Relaxed structures: amorphous SiO2/HfO2 with an oxide layer of 75% Al and 25% Yb

Each slab has the added oxide between SiO2 below and HfO2 above. Learned potentials melted, quenched and relaxed it. DFT then relaxed only its middle, for up to 12 steps.

A slab (Al6Hf24O108Si24Yb2), relaxed in r2SCAN:
164
Lattice="10.5 0 0 0 10.5 0 0 0 29" pbc="T T F"
O 4.816 9.271 5.41
O 5.303 1.534 5.536
O 2.946 6.941 5.633
O 7.318 10.379 5.621
O 1.127 8.597 5.724
O 5.71 4.229 5.837
Si 5.718 0.02 5.983
O 1.994 0.681 6.053
O 5.503 6.865 6.117
Si 4.252 7.87 6.125
O 0.053 6.23 6.2
O 7.854 5.862 6.335
Si 1.434 7.113 6.318
O 9.991 10.393 6.327
Si 5.011 2.874 6.418
O 3.381 3.003 6.384
O 0.699 2.908 6.493
Si 8.499 0.38 6.633
O 8.59 2.023 6.61
Si 6.28 5.552 6.624
Si 1.025 9.971 6.552
Si 2.096 2.129 6.809
Si 9.253 5.872 7.168
Si 9.8 2.844 7.34
O 5.594 0.103 7.606
O 3.852 8.416 7.592
O 9.397 4.352 7.706
O 1.685 7.072 7.938
O 5.571 2.79 7.962
O 1.512 9.627 8.082
O 8.112 10.235 8.076
O 6.005 5.307 8.225
O 2.183 1.842 8.414
O 9.069 6.907 8.431
Si 2.499 8.381 8.474
O 10.091 1.973 8.677
Si 6.66 10.375 8.788
Si 5.738 3.947 9.101
O 6.34 8.876 9.289
Si 1.028 1.956 9.542
O 4.269 3.909 9.829
O 6.469 0.937 9.954
Si 9.292 7.219 10.049
O 2.843 8.27 10.033
O 6.82 3.702 10.258
O 1.607 3.28 10.353
O 10.11 8.631 10.41
O 0.811 0.666 10.533
O 10.013 5.936 10.741
Si 6.444 8.232 10.741
Si 2.997 4.121 10.807
O 2.846 5.751 10.813
O 7.826 7.373 10.81
O 8.759 0.318 10.972
O 5.152 7.288 10.959
Si 3.495 7.213 11.096
Si 10.196 10.116 11.118
Si 7.211 0.527 11.335
Si 7.157 3.467 11.847
O 6.61 9.55 11.758
O 8.69 3.939 11.969
O 7.052 1.841 12.25
Si 9.746 5.157 12.177
O 3.259 3.569 12.316
O 3.247 7.692 12.594
O 0.532 4.405 12.82
O 10.449 10.097 12.752
O 6.184 4.197 12.879
O 9.18 6.305 13.147
Hf 1.721 3.122 13.698
O 6.189 7.268 13.726
Al 7.943 7.308 13.74
Al 4.527 7.961 13.713
O 4.832 9.706 13.821
O 3.12 1.578 13.922
O 8.399 8.987 13.965
Yb 4.784 3.448 14.168
Si 9.695 9.929 14.183
Si 4.17 0.522 14.539
O 5.531 1.461 14.768
O 2.743 4.333 14.797
O 8.842 0.611 15.045
O 4.074 6.863 15.064
O 0.571 2.309 15.259
O 0.353 9.777 15.342
Yb 6.755 10.258 15.393
O 8.012 6.902 15.472
O 0.866 7.003 15.717
Hf 6.04 6.569 15.806
O 9.393 4.765 15.909
O 5.273 4.575 16.017
Hf 2.525 5.961 16.015
O 3.77 10.42 15.952
Al 9.636 6.434 16.052
Al 10.212 0.946 16.199
Al 10.418 3.556 16.445
O 5.787 8.491 16.35
O 1.287 4.458 17.061
Hf 1.014 8.736 17.216
O 2.877 7.906 17.275
O 9.684 2.255 17.403
O 6.202 0.25 17.487
O 9.787 7.49 17.497
Hf 4.455 9.526 17.611
O 10.432 10.436 17.703
O 6.353 6.1 17.751
O 3.316 5.544 17.87
Hf 5.158 4.403 18.088
O 2.677 10.349 18.099
O 3.586 3.104 18.563
Al 2.054 4.16 18.616
O 6.445 3.052 18.656
Hf 6.532 1.232 19.206
Hf 10.167 1.334 19.207
O 1.207 2.684 19.195
O 1.137 8.015 19.183
O 4.728 8.148 19.192
Hf 2.937 6.994 19.298
Hf 2.836 1.343 19.367
Hf 6.491 7.094 19.466
Hf 9.587 7.34 19.485
O 7.981 8.411 19.469
O 4.729 0.468 19.739
O 8.335 0.666 19.783
O 1.597 5.437 19.799
O 8.291 5.854 19.817
O 4.894 5.558 19.85
O 1.183 0.298 19.969
O 6.524 1.55 21.463
O 10.029 1.549 21.468
O 3.028 1.553 21.462
O 3.031 6.803 21.47
O 6.526 6.8 21.472
O 10.026 6.799 21.472
O 3.023 4.277 21.664
O 6.525 4.276 21.664
O 10.029 4.272 21.663
O 3.025 9.528 21.667
O 6.527 9.522 21.662
O 10.026 9.524 21.659
Hf 1.275 0.14 21.949
Hf 4.777 0.137 21.95
Hf 8.275 0.138 21.949
Hf 1.276 5.388 21.957
Hf 4.775 5.39 21.957
Hf 8.278 5.389 21.954
Hf 3.025 2.8 23.049
Hf 6.524 2.802 23.047
Hf 10.026 2.803 23.05
Hf 3.026 8.053 23.054
Hf 6.527 8.051 23.054
Hf 10.026 8.056 23.051
O 1.284 1.507 23.422
O 4.777 1.507 23.421
O 8.269 1.51 23.419
O 1.282 6.76 23.426
O 4.776 6.757 23.431
O 8.278 6.759 23.427
O 1.274 3.947 23.482
O 4.772 3.947 23.478
O 8.277 3.949 23.474
O 1.272 9.2 23.476
O 4.777 9.197 23.475
O 8.277 9.201 23.475

A slab (Al6Hf24O108Si24Yb2), relaxed in r2SCAN:
164
Lattice="10.5 0 0 0 10.5 0 0 0 29" pbc="T T F"
O 3.835 1.949 5.436
O 5.42 7.312 5.435
O 4.566 9.791 5.519
O 7.179 9.641 5.597
O 4.214 4.76 5.683
O 2.009 0.063 5.87
O 0.617 8.298 5.927
O 9.753 10.49 5.928
O 2.869 7.014 5.974
Si 5.799 8.831 6.001
Si 3.579 0.453 6.079
O 0.619 5.64 6.062
Si 4.319 6.324 6.178
O 7.817 1.751 6.286
Si 3.627 3.347 6.282
Si 8.202 0.136 6.408
Si 0.658 9.84 6.424
O 2.006 3.444 6.46
Si 1.352 7.005 6.523
O 9.778 3.491 6.57
Si 0.667 4.243 6.892
Si 8.435 2.931 7.27
O 5.976 8.555 7.594
O 3.978 0.544 7.657
O 4.425 3.103 7.678
O 7.401 4.099 7.793
O 4.625 6.351 7.781
O 0.725 9.852 8.033
O 8.092 10.269 8.003
O 1.272 7.04 8.156
Si 4.677 1.736 8.516
O 0.771 4.534 8.491
O 8.822 2.155 8.637
Si 5.634 7.336 8.607
O 9.258 5.948 8.737
O 6.238 1.427 8.84
Si 7.862 5.146 8.998
Si 7.788 0.97 9.051
Si 0.352 5.996 9.052
O 6.863 6.361 9.057
Si 1.238 9.746 9.559
O 2.407 8.634 9.774
O 4.949 7.897 9.946
O 4.052 1.963 9.982
O 1.838 0.67 10.07
O 7.826 4.364 10.424
O 8.156 0.521 10.515
O 0.549 6.207 10.641
O 0.011 9.395 10.55
Si 3.683 8.481 10.766
Si 3.204 0.964 10.899
O 3.997 10.036 11.174
Si 8.298 1.075 12.014
Si 8.181 4.109 11.986
O 8.848 2.625 12.138
O 3.408 7.578 12.069
Si 10.473 6.308 12.166
Si 10.47 9.382 12.184
O 3.034 1.522 12.397
O 9.247 5.266 12.421
O 6.779 1.191 12.51
O 10.027 7.83 12.537
O 9.327 10.477 12.679
O 1.419 9.685 12.828
O 6.8 4.19 12.905
O 1.242 5.886 13.145
O 4.253 5.092 13.243
Al 3.032 6.353 13.21
Al 2.785 0.11 13.43
Al 5.613 1.214 13.712
Si 5.541 4.434 13.895
O 4.55 10.332 13.909
O 5.037 2.851 14.557
O 2.192 0.708 14.975
O 2.667 6.635 14.965
O 6.666 0.716 15.081
Al 1.062 5.739 15.057
O 0.675 4.017 15.214
O 5.996 5.231 15.222
O 9.929 1.21 15.44
O 9.957 6.436 15.443
O 6.429 7.825 15.547
Hf 5.575 9.619 15.691
Hf 1.042 2.155 15.804
O 8.213 3.403 15.821
O 3.662 8.977 15.932
Hf 8.171 1.537 16.135
Si 4.486 2.514 16.184
O 4.385 0.904 16.348
Si 6.219 6.408 16.293
Al 2.848 10.468 16.501
O 3.026 3.084 16.637
Yb 9.558 4.663 16.704
Yb 9.467 7.937 16.806
O 8.313 9.81 16.778
Hf 2.786 7.389 16.87
O 1.469 5.886 17.033
O 0.984 8.709 17.101
O 5.646 2.997 17.188
O 4.85 6.535 17.232
O 7.492 6.101 17.301
O 1.712 0.934 17.439
O 0.334 2.985 17.675
O 5.899 9.778 17.721
O 8.026 1.77 18.178
O 9.902 6.326 18.302
O 3.071 9.495 18.334
Hf 7.829 10.033 18.649
Hf 2.343 2.836 18.713
O 9.713 0.186 18.918
Al 1.113 6.184 18.895
O 2.874 6.738 18.865
Hf 1.032 9.83 18.857
O 8.272 8.138 19.027
O 3.933 1.533 19.098
Hf 5.55 2.816 19.134
O 3.942 4.124 19.098
O 8.843 4.183 19.115
Hf 9.704 2.386 19.21
Hf 4.649 6.126 19.268
Hf 8.195 6.084 19.294
Hf 4.707 9.973 19.274
O 1.258 4.503 19.667
O 6.324 4.794 19.693
O 0.927 8.005 19.727
O 5.569 7.997 19.724
O 6.293 0.866 19.762
O 1.154 1.392 19.777
O 4.881 9.79 21.343
O 10.131 9.795 21.346
O 4.879 2.802 21.35
O 10.134 2.786 21.351
O 4.883 6.292 21.35
O 10.138 6.289 21.353
O 2.158 2.796 21.55
O 7.408 2.795 21.545
O 2.161 6.293 21.546
O 7.413 6.29 21.54
O 2.158 9.794 21.538
O 7.405 9.791 21.549
Hf 1.043 1.044 21.832
Hf 6.295 1.044 21.832
Hf 1.045 4.544 21.837
Hf 6.292 4.544 21.835
Hf 1.045 8.044 21.83
Hf 6.294 8.039 21.831
Hf 3.629 2.795 22.936
Hf 8.879 2.791 22.933
Hf 3.63 6.294 22.936
Hf 8.878 6.29 22.933
Hf 3.629 9.793 22.926
Hf 8.881 9.791 22.931
O 4.921 1.045 23.298
O 10.172 1.039 23.305
O 4.923 4.547 23.31
O 10.172 4.539 23.307
O 4.923 8.044 23.302
O 10.172 8.046 23.299
O 2.482 1.042 23.357
O 7.732 1.044 23.359
O 2.481 4.547 23.367
O 7.731 4.544 23.361
O 2.482 8.047 23.357
O 7.732 8.037 23.359

A slab (Al6Hf24O108Si24Yb2), relaxed in r2SCAN:
164
Lattice="10.5 0 0 0 10.5 0 0 0 29" pbc="T T F"
O 3.696 0.195 5.429
O 1.957 2.213 5.467
O 0.95 10.071 5.516
O 6.264 9.827 5.629
O 7.103 7.134 5.803
O 8.821 9.131 5.812
Si 2.177 0.62 5.889
O 6.562 4.452 5.897
O 9.173 5.46 5.893
O 1.336 4.87 5.983
O 0.394 7.495 6.144
O 3.919 3.954 6.242
Si 5.102 0.3 6.286
Si 2.313 3.588 6.333
Si 7.601 5.665 6.34
Si 7.304 8.705 6.257
Si 10.387 9.056 6.3
O 5.554 1.892 6.405
Si 0.138 5.901 6.494
Si 5.445 3.518 6.7
O 2.238 0.575 7.498
O 10.259 9.547 7.843
O 4.855 10.169 7.77
O 2.057 3.175 7.881
O 6.982 8.707 7.871
O 7.612 5.646 7.962
O 0.058 5.784 8.108
O 5.776 3.847 8.289
Si 1.889 1.726 8.565
Si 5.565 8.991 8.635
O 4.657 7.613 8.675
O 0.335 1.472 8.961
Si 6.919 4.729 9.093
O 2.207 6.924 9.168
Si 10.296 10.442 9.171
Si 0.827 6.145 9.486
O 8.161 3.88 9.722
O 2.897 1.419 9.803
Si 3.499 7.618 9.842
O 8.799 0.047 9.882
O 6.094 5.537 10.185
O 3.179 9.194 10.245
O 5.874 9.437 10.171
O 0.637 9.547 10.215
O 1.008 4.866 10.528
O 10.463 6.967 10.646
Si 3.107 0.203 10.846
O 4.075 6.87 11.14
Si 8.653 3.619 11.268
Si 8.444 10.072 11.393
Si 5.203 5.716 11.529
O 9.887 2.631 11.554
O 7.899 8.586 11.553
O 4.46 0.404 11.701
Si 0.1 5.674 11.681
Si 5.716 9.897 11.708
Si 0.706 9.69 11.821
O 1.851 0.42 11.912
O 9.124 5.073 11.915
O 7.294 3.185 11.99
O 4.375 4.423 11.983
O 7.066 0.404 12.063
O 9.781 10.38 12.293
O 6.249 6.236 12.63
O 1.222 8.556 12.75
Al 7.187 7.646 12.86
O 5.601 8.795 12.935
Al 6.734 2.009 13.042
Yb 0.697 2.047 13.088
O 0.886 5.773 13.088
Al 4.03 3.506 13.374
O 5.099 2.114 13.641
O 2.426 3.035 13.952
O 8.186 7.929 14.196
Al 1.591 9.027 14.423
O 3.34 9.119 14.485
O 9.899 2.649 14.58
Si 4.863 8.693 14.598
O 0.84 0.153 14.699
O 7.289 2.434 14.654
Si 0.635 6.026 14.685
O 4.566 4.219 14.931
O 9.616 5.56 15.043
O 0.74 7.603 15.14
O 5.081 7.239 15.25
O 5.885 9.808 15.208
Al 5.62 2.662 15.414
Hf 8.33 3.946 15.578
O 1.607 5.19 15.657
O 8.618 10.306 15.736
Hf 10.111 1.177 15.935
Hf 2.727 3.466 16.041
O 7.429 5.843 16.003
Hf 8.695 7.325 15.963
Si 7.115 10.012 16.285
Hf 5.374 5.571 16.419
O 4.29 2.11 16.464
O 6.447 3.763 16.582
O 1.474 2.131 16.881
O 9.153 2.923 16.977
O 6.655 0.828 17.088
O 7.23 8.529 17.056
O 3.55 4.926 17.247
O 9.962 7.022 17.523
Yb 1.856 6.335 17.746
O 2.914 8.111 17.752
O 10.203 0.795 17.911
Hf 5.075 1.302 18.197
O 5.975 6.008 18.331
O 3.22 0.627 18.485
Al 1.526 1.013 18.45
O 0.414 4.661 18.574
Hf 9.828 2.963 18.872
O 5.242 9.85 18.866
Hf 6.488 8.225 19.099
O 5.372 2.92 19.341
Hf 9.816 6.15 19.329
Hf 3.223 9.145 19.312
O 1.2 9.887 19.348
O 8.381 4.385 19.361
O 8.026 9.428 19.482
Hf 6.471 4.602 19.637
Hf 9.65 10.367 19.606
O 8.566 1.7 19.811
O 0.963 2.086 19.752
O 1.074 7.039 19.762
O 8.008 6.961 19.843
O 4.669 7.67 19.898
O 2.938 0.577 21.429
O 6.443 0.577 21.429
O 9.942 0.576 21.43
O 2.946 5.827 21.429
O 6.448 5.827 21.426
O 9.943 5.826 21.428
O 2.947 3.104 21.629
O 6.449 3.105 21.626
O 9.946 3.104 21.628
O 2.946 8.356 21.624
O 6.444 8.354 21.621
O 9.946 8.354 21.624
Hf 1.195 1.992 21.915
Hf 4.698 1.994 21.914
Hf 8.196 1.992 21.915
Hf 1.196 7.243 21.911
Hf 4.695 7.243 21.909
Hf 8.195 7.242 21.908
Hf 2.947 4.578 23.016
Hf 6.449 4.582 23.014
Hf 9.946 4.578 23.015
Hf 2.944 9.83 23.014
Hf 6.444 9.827 23.013
Hf 9.944 9.829 23.014
O 1.193 0.624 23.388
O 4.692 0.625 23.386
O 8.194 0.625 23.39
O 1.195 3.432 23.443
O 4.699 3.435 23.44
O 8.197 3.435 23.44
O 1.197 5.874 23.384
O 4.698 5.875 23.383
O 8.196 5.878 23.387
O 1.195 8.683 23.436
O 4.696 8.683 23.437
O 8.193 8.684 23.433

A slab (Al6Hf24O108Si24Yb2), relaxed in r2SCAN:
164
Lattice="10.5 0 0 0 10.5 0 0 0 29" pbc="T T F"
O 8.274 3.358 5.405
O 6.327 1.685 5.486
O 5.627 4.313 5.721
O 10.084 5.055 5.814
O 4.597 10.316 5.846
O 1.891 0.118 5.945
Si 6.782 3.162 5.977
O 0.167 2.249 6.12
O 9.786 10.264 6.246
Si 9.652 3.538 6.261
O 1.067 7.062 6.267
O 9.02 7.674 6.287
O 7.184 9.766 6.349
Si 5.993 0.391 6.414
O 3.271 8.268 6.486
Si 0.534 0.724 6.649
O 3.303 5.57 6.562
Si 10.114 6.482 6.625
Si 3.222 9.884 6.567
Si 8.67 9.215 6.777
Si 4.653 4.762 6.986
Si 2.508 6.942 6.979
O 6.888 3.154 7.605
O 4.352 3.371 7.823
O 9.363 3.619 7.844
O 5.704 0.952 7.938
O 5.41 5.811 7.952
O 3.261 10.345 8.119
O 9.987 6.098 8.217
O 0.81 0.624 8.278
Si 5.638 2.513 8.411
O 8.748 9.251 8.399
O 2.224 7.022 8.571
Si 9.175 4.836 8.883
O 6.569 7.898 8.896
O 7.698 5.417 9.147
Si 2.168 0.381 9.168
Si 6.348 6.304 9.152
Si 7.706 8.839 9.598
O 2.993 1.618 9.955
O 6.061 2.677 9.976
Si 1.858 7.039 10.133
O 9.854 4.202 10.171
O 6.867 10.048 10.32
O 0.507 7.849 10.49
O 1.62 5.492 10.563
O 5.609 6.016 10.556
O 1.919 10.13 10.603
O 8.465 7.983 10.74
O 3.046 7.584 11.116
Si 3.008 0.67 11.313
Si 0.306 4.871 11.259
Si 6.655 2.712 11.509
O 4.352 10.306 11.532
Si 9.811 7.604 11.578
Si 5.983 10.32 11.668
O 8.195 2.824 11.95
O 9.909 6.009 11.97
Si 5.51 5.491 12.076
O 6.212 1.315 12.203
O 0.865 3.722 12.215
O 5.899 3.954 12.233
O 2.464 1.493 12.601
O 3.973 5.621 12.606
Si 3.235 7.073 12.643
O 6.504 9.209 12.734
O 6.359 6.521 13.008
O 9.853 8.374 12.959
Si 1.317 2.525 13.142
O 10.453 1.671 13.459
O 1.904 6.954 13.518
O 4.28 8.078 13.475
Al 8.768 2.503 13.567
Si 5.963 7.961 13.649
O 8.231 1.111 14.538
O 1.915 3.269 14.494
Al 10.361 8.419 14.61
O 8.923 3.812 14.677
O 1.088 9.757 14.677
Al 10.055 0.421 14.83
O 5.125 10.278 14.865
O 6.641 8.11 15.101
Yb 3.234 9.402 15.177
Yb 1.857 5.829 15.268
O 9.135 9.474 15.364
Hf 6.979 10.158 15.387
O 0.181 7.06 15.748
Al 1.906 2.219 15.871
O 3.305 7.239 15.919
O 0.301 1.531 16.04
O 3.079 0.983 16.232
Al 8.842 3.988 16.346
O 8.153 5.351 17.23
O 6.572 0.184 17.287
O 2.148 3.156 17.394
O 10.281 3.992 17.399
O 1.775 5.865 17.52
O 8.296 2.688 17.583
O 5.232 5.625 17.637
O 5.321 8.186 17.711
O 1.808 8.461 17.687
Hf 0.151 7.207 17.813
O 8.717 7.931 17.839
Hf 6.921 6.809 17.919
Hf 3.617 6.964 17.902
Hf 10.402 1.934 17.955
O 5.367 2.593 17.98
Hf 3.531 1.757 18.07
O 9.338 0.375 18.275
Al 6.972 1.675 18.352
O 1.523 0.91 18.648
Hf 1.636 4.474 19.04
O 3.832 0.115 19.091
Hf 8.734 4.37 19.129
Hf 5.248 4.297 19.212
Hf 5.509 9.565 19.175
O 3.427 5.445 19.332
O 10.393 5.741 19.27
Hf 8.651 9.416 19.259
Hf 1.964 9.596 19.285
O 7.02 5.536 19.468
O 7.027 0.317 19.632
O 0.073 8.556 19.602
O 3.445 3.011 19.688
O 7.084 3.021 19.711
O 10.485 3.071 19.694
O 3.538 8.21 19.662
O 6.979 8.169 19.666
O 1.771 4.186 21.326
O 5.272 4.19 21.327
O 8.764 4.191 21.328
O 1.771 9.435 21.321
O 5.272 9.439 21.323
O 8.762 9.44 21.322
O 1.774 1.66 21.517
O 5.276 1.662 21.522
O 8.774 1.663 21.52
O 1.773 6.909 21.519
O 5.274 6.912 21.523
O 8.772 6.912 21.52
Hf 0.024 2.775 21.808
Hf 3.524 2.775 21.808
Hf 7.024 2.78 21.811
Hf 0.024 8.024 21.804
Hf 3.525 8.024 21.805
Hf 7.023 8.029 21.808
Hf 1.774 0.188 22.904
Hf 5.275 0.189 22.908
Hf 8.773 0.19 22.907
Hf 1.774 5.439 22.909
Hf 5.275 5.44 22.912
Hf 8.772 5.441 22.912
O 0.025 1.335 23.333
O 3.523 1.335 23.334
O 7.025 1.337 23.335
O 0.022 4.145 23.279
O 3.524 4.144 23.282
O 7.021 4.146 23.29
O 0.024 6.587 23.334
O 3.523 6.587 23.336
O 7.025 6.588 23.337
O 0.021 9.394 23.274
O 3.523 9.394 23.277
O 7.022 9.396 23.284

A slab (Al6Hf24O108Si24Yb2), relaxed in r2SCAN:
164
Lattice="10.5 0 0 0 10.5 0 0 0 29" pbc="T T F"
O 10.432 10.447 5.292
O 2.629 0.649 5.393
O 0.204 5.222 5.39
O 7.85 9.579 5.415
O 2.8 4.302 5.51
O 0.784 2.546 5.57
O 5.471 4.987 5.621
O 8.093 5.905 5.581
O 9.876 7.841 5.743
O 6.049 7.687 5.774
O 5.212 10.276 5.789
Si 1.084 0.961 5.873
Si 1.238 4.073 5.971
Si 9.383 9.387 5.985
O 4.524 2.376 6.105
Si 6.55 6.152 6.088
Si 9.622 6.257 6.09
Si 4.257 4.004 6.205
Si 6.425 9.243 6.173
Si 4.026 0.804 6.261
O 1.032 0.646 7.461
O 1.184 4.244 7.583
O 9.28 9.691 7.59
O 6.723 6.075 7.682
O 9.85 6.064 7.709
O 3.598 0.367 7.795
O 4.113 4.438 7.762
O 6.734 9.429 7.775
Si 8.024 10.09 8.539
Si 2.177 0.593 8.583
O 7.815 1.216 8.629
Si 0.467 5.274 8.603
O 5.628 2.714 8.908
O 7.826 4.007 8.949
Si 7.125 5.499 9.126
Si 4.714 4.049 9.209
O 2.163 1.993 9.345
Si 7.197 2.539 9.334
O 1.625 6.197 9.332
O 1.932 9.925 9.629
O 5.687 5.18 9.843
O 10.226 4.528 9.865
O 7.964 6.595 9.961
O 8.203 9.321 9.957
O 3.519 3.914 10.299
Si 2.579 2.669 10.732
Si 7.606 8.008 10.766
O 6.007 8.132 10.842
O 7.418 2.282 10.908
Si 1.823 6.66 10.875
O 1.116 8.07 11.104
Si 1.735 9.551 11.168
Si 0.136 4.299 11.404
O 1.22 3.125 11.478
O 3.328 1.744 11.767
O 0.975 5.639 11.833
O 3.193 6.586 11.755
O 3.185 9.495 11.934
O 0.689 10.496 11.969
O 5.826 0.535 12.278
Si 6.773 1.845 12.318
Yb 4.715 7.949 12.344
O 8.226 7.888 12.26
O 5.77 3.101 12.72
O 9.663 4.206 12.693
Hf 4.03 0.515 13.098
O 7.87 1.736 13.448
Si 0.646 10.426 13.601
Yb 2.323 5.56 13.671
O 5.982 6.874 13.812
Al 7.551 7.841 13.846
O 2.146 0.467 14.037
O 0.272 8.938 14.045
O 4.119 4.604 14.136
Si 5.204 3.379 14.188
Si 10.248 4.455 14.24
O 4.541 9.342 14.248
O 10.347 1.091 14.397
O 1.237 3.741 14.367
O 0.234 6.024 14.487
O 7.099 9.412 14.486
O 4.474 1.959 14.7
Al 8.9 1.988 14.751
Al 10.212 7.658 15.063
O 9.149 3.734 15.158
O 6.264 4.096 15.184
O 3.139 6.844 15.162
O 8.509 7.315 15.233
Si 5.749 9.297 15.344
Hf 5.098 6.04 15.436
Hf 1.887 1.904 15.537
O 5.835 7.881 16.211
O 8.191 1.814 16.351
O 5.687 0.006 16.463
O 2.917 0.523 16.606
O 3.136 3.09 16.608
O 0.473 8.155 16.625
Al 4.431 1.548 16.697
O 0.464 2.034 16.776
Hf 7.541 3.791 16.996
O 6.348 5.603 17.012
Hf 2.315 7.234 17.065
O 5.9 2.483 17.231
O 8.773 5.502 17.151
Hf 7.674 7.208 17.342
O 8.289 9.117 17.335
O 1.326 5.425 17.357
O 3.816 5.785 17.425
Hf 7.462 0.435 17.518
O 3.582 8.537 17.723
Al 2.72 4.239 17.88
O 9.2 3.493 18.445
Hf 10.197 5.334 18.541
Hf 10.198 8.939 18.457
O 9.338 0.374 18.589
O 4.258 1.259 18.551
Hf 10.495 1.999 18.616
Hf 5.333 5.496 18.809
O 9.252 7.244 18.79
Hf 3.325 10.1 18.78
Al 5.394 2.565 19.043
O 6.623 3.989 19.003
O 1.324 7.646 19.002
O 1.381 0.261 19.09
O 1.3 3.702 19.055
O 4.046 3.907 19.076
O 6.59 7.204 19.14
O 6.752 1.029 19.223
O 4.857 9.617 20.39
O 10.49 5.609 20.641
O 5.118 5.98 20.738
O 10.408 9.117 20.713
O 10.488 2.058 20.774
O 2.457 9.206 20.801
O 2.474 2.088 20.946
O 5.269 2.24 20.858
O 2.535 5.744 20.86
Hf 6.461 0.4 21.093
Hf 1.634 3.951 21.087
O 7.729 5.444 21.15
Hf 1.428 7.406 21.106
Hf 1.346 0.402 21.17
Hf 6.67 7.271 21.277
O 7.705 9.296 21.321
O 7.78 1.812 21.746
Hf 6.582 3.749 22.236
Hf 3.944 9.179 22.215
Hf 9.308 5.63 22.334
Hf 4.064 5.88 22.369
Hf 9.367 8.971 22.372
Hf 3.996 1.992 22.467
Hf 9.541 2.292 22.467
O 3.221 3.956 22.538
O 0.305 3.955 22.613
O 5.24 0.215 22.663
O 0.114 7.382 22.675
O 2.801 7.496 22.704
O 5.293 7.708 22.651
O 2.69 0.339 22.776
O 10.213 0.367 22.82
O 8.174 7.322 22.794
O 8.392 3.902 23.175
O 5.753 5.235 23.155
O 5.522 2.683 23.475

A slab (Al6Hf24O108Si24Yb2), relaxed in r2SCAN:
164
Lattice="10.5 0 0 0 10.5 0 0 0 28" pbc="T T F"
O 8.019 7.15 5.035
O 6.321 9.27 5.141
O 5.318 6.712 5.287
O 4.869 4.063 5.428
O 8.17 0.663 5.491
Si 6.573 7.713 5.613
O 5.598 1.404 5.662
O 0.346 6.641 5.683
O 3.066 2.214 5.841
Si 6.651 0.181 5.927
O 2.818 5.676 5.934
Si 4.449 5.534 6.028
O 0.367 1.914 6.079
Si 9.285 6.987 6.074
Si 4.62 2.615 6.16
O 8.524 3.012 6.26
Si 9.27 1.555 6.356
O 1.88 10.378 6.406
Si 1.857 1.486 6.638
Si 1.638 6.504 6.684
O 9.398 8.479 6.726
O 8.886 5.684 6.956
O 2.342 7.92 7.004
O 6.735 7.722 7.233
Si 8.494 4.187 7.372
O 6.513 10.289 7.526
O 4.791 5.529 7.623
Si 1.972 9.331 7.639
O 9.37 0.597 7.679
O 4.869 2.918 7.762
Si 9.541 9.507 7.982
O 7.057 4.287 8.073
O 2.27 1.735 8.226
O 1.124 5.967 8.151
Si 6.81 8.898 8.343
O 9.59 3.572 8.4
Si 5.484 4.293 8.417
O 0.569 9.319 8.475
O 3.149 9.835 8.631
O 8.328 9.044 8.963
O 5.831 8.551 9.515
Si 2.871 1.781 9.742
Si 1.256 6.097 9.791
O 4.376 1.038 9.917
Si 9.466 4.127 9.992
O 5.379 4.503 10.039
O 8.173 5.222 10.116
Si 3.513 10.147 10.174
O 2.886 3.232 10.35
O 0.347 4.875 10.334
O 2.788 5.982 10.318
O 0.539 7.401 10.539
O 2.192 0.536 10.651
Al 3.666 4.613 10.924
Si 6.757 5.23 10.916
Si 5.549 8.206 11.059
O 4.043 8.914 11.084
O 9.303 3.056 11.179
O 5.927 6.602 11.193
O 6.699 0.954 11.876
O 6.902 4.199 12.095
Si 0.168 7.392 12.132
O 6.544 8.868 12.095
Al 7.125 2.486 12.478
O 9.166 6.828 12.512
O 3.917 4.736 12.681
Al 9.938 3.081 12.847
O 1.252 6.363 12.793
Si 6.651 10.244 12.937
O 0.301 8.739 13.041
O 0.984 2.303 13.062
O 4.214 7.928 13.427
Hf 3.034 6.42 13.52
O 8.529 2.3 13.564
O 9.524 4.595 13.834
O 5.997 2.789 13.861
O 7.947 10.117 13.88
O 5.345 10.362 13.946
Si 8.991 6.143 13.985
Si 1.603 1.593 14.371
O 2.006 10.429 14.367
Hf 4.387 3.624 14.513
O 7.494 6.018 14.646
O 3.077 2.24 14.774
Hf 3.914 9.361 14.762
Yb 7.723 3.731 14.954
Hf 0.554 8.841 14.969
O 9.92 6.981 15.096
O 2.304 7.772 15.144
O 3.428 5.359 15.164
Al 8.342 0.389 15.347
O 0.542 1.951 15.532
O 9.882 10.248 15.946
O 7.854 1.939 16.155
O 5.609 3.663 16.227
O 4.628 8.2 16.293
O 7.286 10.093 16.602
O 4.344 0.196 16.668
O 8.584 4.946 16.73
O 1.139 5.334 16.822
Hf 2.934 6.522 16.829
Yb 6.82 6.5 16.845
Al 10.028 6.344 16.902
O 1.791 10.449 16.939
Al 0.273 1.165 17.084
Hf 6.172 1.377 17.173
O 0.715 7.798 17.157
O 4.778 5.893 17.296
O 8.713 7.506 17.463
Si 3.119 1.062 17.556
O 1.86 2.124 17.79
O 4.286 2.213 17.897
O 9.976 2.598 18.029
Hf 5 4.14 18.242
Hf 4.792 9.05 18.157
Hf 8.117 9.213 18.206
Hf 1.168 3.973 18.297
Hf 8.408 3.806 18.371
O 3.076 7.929 18.392
O 6.45 8.037 18.373
Hf 1.398 9.13 18.377
O 6.716 2.725 18.506
O 2.99 4.878 18.676
O 6.733 5.211 18.747
O 10.09 10.279 18.657
O 6.367 0.06 18.784
O 10.045 5.196 18.822
O 3.166 10.494 18.863
O 1.315 4.015 20.429
O 4.81 4.016 20.431
O 8.32 4.019 20.431
O 1.31 9.266 20.424
O 4.82 9.267 20.425
O 8.315 9.268 20.424
O 1.319 1.294 20.612
O 4.813 1.295 20.617
O 8.316 1.294 20.617
O 1.316 6.54 20.622
O 4.815 6.542 20.619
O 8.313 6.543 20.62
Hf 3.065 0.177 20.903
Hf 6.564 0.177 20.905
Hf 10.066 0.175 20.904
Hf 3.065 5.423 20.914
Hf 6.564 5.427 20.911
Hf 10.064 5.424 20.914
Hf 1.317 2.759 22.01
Hf 4.814 2.759 22.012
Hf 8.318 2.76 22.01
Hf 1.315 8.01 22.008
Hf 4.816 8.011 22.008
Hf 8.315 8.014 22.009
O 3.065 1.607 22.437
O 6.564 1.613 22.433
O 10.068 1.61 22.43
O 3.061 4.05 22.388
O 6.565 4.053 22.382
O 10.069 4.052 22.388
O 3.067 6.86 22.44
O 6.563 6.863 22.437
O 10.063 6.862 22.437
O 3.062 9.3 22.371
O 6.567 9.306 22.38
O 10.064 9.304 22.379
